Relaxed surfaces of TiTe5 (Cmcm)

Miller indices refer to the conventional cell with roughly a = 3.9 Å, b = 15.4 Å, c = 13.7 Å. A slab's termination, or an adsorbate's site, needn't be the most stable one. Unless it was free, the lattice is the bulk crystal's, which may come from another functional.

A (010) slab (10 Te and 2 Ti atoms), relaxed in RPBE:
12
Lattice="3.8787 0 0 0 13.7007 0 0 0 19.6452" pbc="T T F"
Te 0 8.905 7.251
Te 0 11.646 7.251
Te 1.939 3.425 8.574
Ti 1.939 10.275 8.887
Te 0 0.945 9.232
Te 0 5.906 9.232
Te 1.939 7.795 10.413
Te 1.939 12.756 10.413
Ti 0 3.425 10.758
Te 0 10.275 11.071
Te 1.939 2.055 12.394
Te 1.939 4.795 12.394

A (010) slab with N added as an adsorbate (1 N, 20 Te and 4 Ti atoms), relaxed in RPBE with the first 12 atoms held:
25
Lattice="7.7575 0 0 0 13.7007 0 0 0 19.6452" pbc="T T F"
Te 0 8.905 6.001
Te 3.879 8.905 6.001
Te 0 11.646 6.001
Te 3.879 11.646 6.001
Te 1.939 3.425 7.324
Te 5.818 3.425 7.324
Ti 1.939 10.275 7.637
Ti 5.818 10.275 7.637
Te 0 0.945 7.982
Te 3.879 0.945 7.982
Te 0 5.906 7.982
Te 3.879 5.906 7.982
N 3.879 10.34 8.567
Te 1.956 12.766 9.164
Te 5.801 12.766 9.164
Te 1.911 7.742 9.265
Te 5.846 7.742 9.265
Ti 0 3.418 9.512
Ti 3.879 3.414 9.508
Te 0 10.329 9.829
Te 3.879 9.751 10.533
Te 1.941 2.037 11.133
Te 5.817 2.037 11.133
Te 1.936 4.794 11.131
Te 5.822 4.794 11.131

A (010) slab with N added as an adsorbate (1 N, 20 Te and 4 Ti atoms), relaxed in RPBE with the first 12 atoms held:
25
Lattice="7.7575 0 0 0 13.7007 0 0 0 19.6452" pbc="T T F"
Te 0 8.905 6.001
Te 3.879 8.905 6.001
Te 0 11.646 6.001
Te 3.879 11.646 6.001
Te 1.939 3.425 7.324
Te 5.818 3.425 7.324
Ti 1.939 10.275 7.637
Ti 5.818 10.275 7.637
Te 0 0.945 7.982
Te 3.879 0.945 7.982
Te 0 5.906 7.982
Te 3.879 5.906 7.982
Te 1.923 7.836 9.118
Te 1.924 12.715 9.119
Te 5.815 7.792 9.162
Te 5.814 12.76 9.162
Ti 3.858 3.425 9.607
Ti 0.173 3.425 9.751
Te 3.883 10.276 9.828
Te 7.756 10.275 9.832
Te 2.085 1.82 11.143
Te 2.085 5.03 11.143
Te 5.816 2.059 11.225
Te 5.817 4.79 11.226
N 0.826 3.424 11.676
